Relaxed point defects in AgO4Ga2H (Pmn21)

Each is one defect in a periodic cell, named by the atoms that it adds and removes. Nearby atoms may have rearranged, and its site needn't be the most stable one. Unless it was free, the lattice is the bulk crystal's, which may come from another functional.

Zn in place of one Ga atom (Ag12Ga23H12O48Zn, charge -1), loosely relaxed in r2SCAN+rVV10:
96
Lattice="0 0 -10.3003 8.9219 0 -5.1502 0 -10.6894 0" pbc="T T T"
Ga 8.92 -7.56 -13.75
Ga 5.957 -3.071 -13.709
Ag 7.426 -10.674 -12.863
O 4.458 -8.578 -12.872
O 7.432 -8.588 -12.864
O 7.36 -2.058 -12.824
O 2.974 -6.571 -12.016
O 5.945 -6.572 -12.018
O 8.921 -6.567 -12.012
H 5.94 -5.485 -12.018
H 8.921 -5.382 -11.96
O 5.935 -4.122 -12.023
Ga 4.459 -3.127 -11.177
Ga 7.434 -3.13 -11.185
Ga 1.484 -7.619 -11.138
Ga 4.465 -7.613 -11.146
Ga 7.445 -7.602 -11.15
O 2.984 -8.63 -10.327
O 5.952 -8.623 -10.32
O 8.919 -8.628 -10.308
O 2.989 -2.106 -10.295
O 5.94 -2.128 -10.28
Ag 2.979 -0.025 -10.304
Ag 5.948 -0.032 -10.3
Ag 8.921 -0.031 -10.3
O 1.489 -6.633 -9.46
O 4.459 -6.608 -9.458
O 7.433 -6.608 -9.453
H 1.55 -5.133 -9.467
O 1.567 -4.113 -9.478
H 4.461 -5.172 -9.433
H 7.435 -5.172 -9.429
O 4.467 -4.121 -9.431
O 7.429 -4.122 -9.423
Ga 2.968 -7.578 -8.612
Ga 5.946 -7.573 -8.612
Ga 8.92 -7.572 -8.607
Zn 0 -3.062 -8.567
Ga 2.966 -3.071 -8.56
Ga 5.947 -3.084 -8.562
Ag 1.495 -10.674 -7.714
Ag 4.461 -10.675 -7.726
Ag 7.433 -10.674 -7.728
O 1.485 -8.588 -7.713
O 4.459 -8.579 -7.722
O 7.43 -8.578 -7.714
O 1.563 -2.058 -7.674
O 4.47 -2.082 -7.732
O 7.43 -2.08 -7.748
O 2.974 -6.571 -6.868
O 5.946 -6.571 -6.865
H 2.982 -5.48 -6.868
H 5.951 -5.496 -6.866
O 2.987 -4.123 -6.873
O 5.947 -4.104 -6.882
O 0 -4.157 -6.78
Ga 1.473 -7.601 -6
Ga 4.451 -7.612 -5.996
Ga 7.433 -7.618 -5.988
Ga 1.487 -3.13 -6.036
Ga 4.464 -3.127 -6.026
Ga 7.442 -3.117 -6.027
O 2.964 -8.624 -5.17
O 5.932 -8.63 -5.177
O 8.919 -8.636 -5.17
Ag 2.973 -0.032 -5.153
Ag 5.942 -0.025 -5.154
O 0 -2.123 -5.135
O 2.982 -2.128 -5.132
O 5.935 -2.107 -5.145
O 1.485 -6.607 -4.302
O 4.46 -6.608 -4.308
O 7.429 -6.633 -4.31
H 1.488 -5.171 -4.28
H 4.462 -5.173 -4.283
H 7.373 -5.133 -4.316
O 1.493 -4.121 -4.274
O 4.456 -4.121 -4.281
O 7.356 -4.113 -4.328
Ga 2.971 -7.573 -3.463
Ga 5.95 -7.578 -3.462
Ga 0 -3.083 -3.415
Ga 2.976 -3.084 -3.412
Ag 1.489 -10.674 -2.579
Ag 4.46 -10.675 -2.576
O 1.487 -8.579 -2.564
O 1.492 -2.08 -2.599
O 4.453 -2.082 -2.582
O -0.001 -6.575 -1.713
H 0 -5.496 -1.722
H 2.971 -5.498 -1.717
O 0.001 -4.115 -1.74
O 2.976 -4.102 -1.732
Ga 1.482 -3.116 -0.877
O 0.001 -2.09 -0.092
Ag 0 -0.025 -0.015
